Relaxed surfaces of Li3VO4 (Pmn21)

Miller indices refer to the conventional cell with roughly a = 6.3 Å, b = 5.4 Å, c = 4.9 Å. A slab's termination, or an adsorbate's site, needn't be the most stable one. Unless it was free, the lattice is the bulk crystal's, which may come from another functional.

A (010) slab (12 Li, 16 O and 4 V atoms), relaxed in PBEsol:
32
Lattice="4.9207 0 0 0 6.2878 0 0 0 23.5745" pbc="T T F"
O 3.037 1.73 7.388
O 3.037 4.558 7.388
Li 4.902 1.58 7.469
Li 4.902 4.708 7.469
Li 2.52 0 8.137
O 0.748 3.144 8.126
V 2.479 3.144 8.149
O 0.543 0 8.361
O 2.996 3.144 9.798
V 0.013 0 10.007
O 3.23 0 10.018
Li 0.051 3.144 9.985
O 0.55 1.412 10.814
O 0.55 4.876 10.814
Li 2.522 1.598 10.863
Li 2.522 4.69 10.863
Li 0.061 1.546 12.712
Li 0.061 4.742 12.712
O 3.011 1.732 12.761
O 3.011 4.556 12.761
Li 2.511 0 13.589
O 0.77 3.144 13.556
V 2.474 3.144 13.567
O 0.535 0 13.776
O 3.003 3.144 15.213
V 0.019 0 15.426
O 3.208 0 15.449
Li 0.06 3.144 15.438
Li 2.442 1.564 16.105
Li 2.442 4.724 16.105
O 0.576 1.414 16.187
O 0.576 4.874 16.187

A (110) slab (18 Li, 24 O and 6 V atoms), relaxed in PBEsol:
48
Lattice="4.9207 0 0 0 8.3002 0 0 0 26.1891" pbc="T T F"
O 0.579 7.82 7.442
Li 2.45 7.627 7.464
Li 4.912 6.051 7.748
O 3.032 5.858 7.817
O 0.59 2.174 8.41
Li 2.457 2.325 8.487
V 0.023 0.595 8.643
O 3.212 0.616 8.618
O 0.758 5.295 9.295
V 2.473 5.3 9.324
O 3.019 3.698 9.645
Li 0.053 3.529 9.684
O 0.529 0.033 10.195
Li 2.516 8.262 10.354
O 2.992 6.37 10.561
Li 0.057 6.498 10.709
Li 2.518 2.955 11.414
O 0.541 3.074 11.541
Li 0.056 1.177 11.702
O 3.006 1.095 11.871
Li 2.511 5.91 12.4
O 0.548 5.736 12.466
V 0.009 4.136 12.777
O 3.22 4.149 12.791
O 0.76 0.544 13.398
V 2.469 0.556 13.412
O 3.008 7.257 13.723
Li 0.051 7.082 13.789
O 0.545 3.597 14.318
Li 2.516 3.515 14.487
O 3.001 1.618 14.648
Li 0.058 1.738 14.775
Li 2.517 6.494 15.48
O 0.531 6.623 15.628
Li 0.055 4.73 15.835
O 2.99 4.659 15.994
O 0.558 0.994 16.544
Li 2.513 1.163 16.505
V 0.012 7.692 16.866
O 3.218 7.697 16.894
V 2.483 4.097 17.546
O 0.752 4.076 17.572
Li 4.917 2.368 17.702
O 3.05 2.519 17.779
Li 2.451 6.941 18.441
O 0.572 7.135 18.372
O 3.04 5.173 18.747
Li 4.911 5.365 18.725

A (120) slab (30 Li, 40 O and 10 V atoms), relaxed in PBEsol:
80
Lattice="4.9207 0 0 0 13.6932 0 0 0 27.8276" pbc="T T F"
O 3.047 3.498 7.416
Li 4.915 3.721 7.42
Li 2.46 5.287 7.634
O 0.589 5.499 7.673
O 3.034 0.897 8.553
O 0.75 2.499 8.641
Li 4.902 0.802 8.683
V 2.479 2.499 8.676
V 0.028 6.16 9.141
O 3.217 6.188 9.119
O 0.593 7.735 9.406
Li 2.461 7.857 9.52
Li 2.512 13.319 9.937
O 3.022 11.429 9.965
Li 4.899 11.582 9.961
O 0.533 13.391 10.134
O 2.985 3.168 10.185
Li 0.053 3.255 10.353
O 0.529 5.15 10.449
Li 2.519 5.026 10.564
Li 0.053 8.637 11.033
O 3.018 8.821 11.044
O 0.754 10.439 11.215
V 2.471 10.444 11.232
V 0.008 0.359 11.645
O 3.224 0.365 11.661
O 0.546 1.975 11.807
Li 2.519 2.179 11.786
Li 0.058 5.787 12.226
O 3.005 5.658 12.361
Li 2.52 7.57 12.5
O 0.543 7.643 12.666
O 2.999 11.08 12.74
Li 0.055 11.146 12.919
O 0.548 13.081 12.951
Li 2.519 12.938 13.084
Li 0.052 2.872 13.483
O 3.009 3.053 13.464
O 0.761 4.665 13.648
V 2.471 4.673 13.661
V 0.011 8.277 14.166
O 3.222 8.285 14.18
Li 2.513 10.078 14.344
O 0.549 9.897 14.363
Li 0.059 0.012 14.744
Li 2.515 1.804 14.909
O 3.009 13.562 14.877
O 0.538 1.87 15.087
O 3.003 5.307 15.162
Li 0.06 5.379 15.328
O 0.545 7.292 15.467
Li 2.518 7.162 15.601
Li 0.059 10.771 16.041
O 3.006 10.975 16.02
O 0.764 12.585 16.167
V 2.469 12.591 16.183
V 0.011 2.505 16.596
O 3.214 2.511 16.612
O 0.558 4.129 16.784
Li 2.514 4.313 16.795
Li 0.058 7.924 17.263
O 2.99 7.8 17.379
Li 2.513 9.694 17.474
O 0.524 9.782 17.643
O 2.994 13.252 17.694
Li 2.439 1.368 17.867
O 0.561 1.521 17.862
Li 0.051 13.324 17.891
Li 0.001 5.093 18.307
O 3.053 5.215 18.421
O 0.757 6.762 18.709
V 2.488 6.79 18.687
Li 2.442 12.148 19.145
V 0.019 10.451 19.152
O 3.21 10.451 19.186
O 0.574 12.052 19.274
O 3.049 7.451 20.154
Li 0 7.662 20.194
Li 2.455 9.229 20.408
O 0.586 9.452 20.411
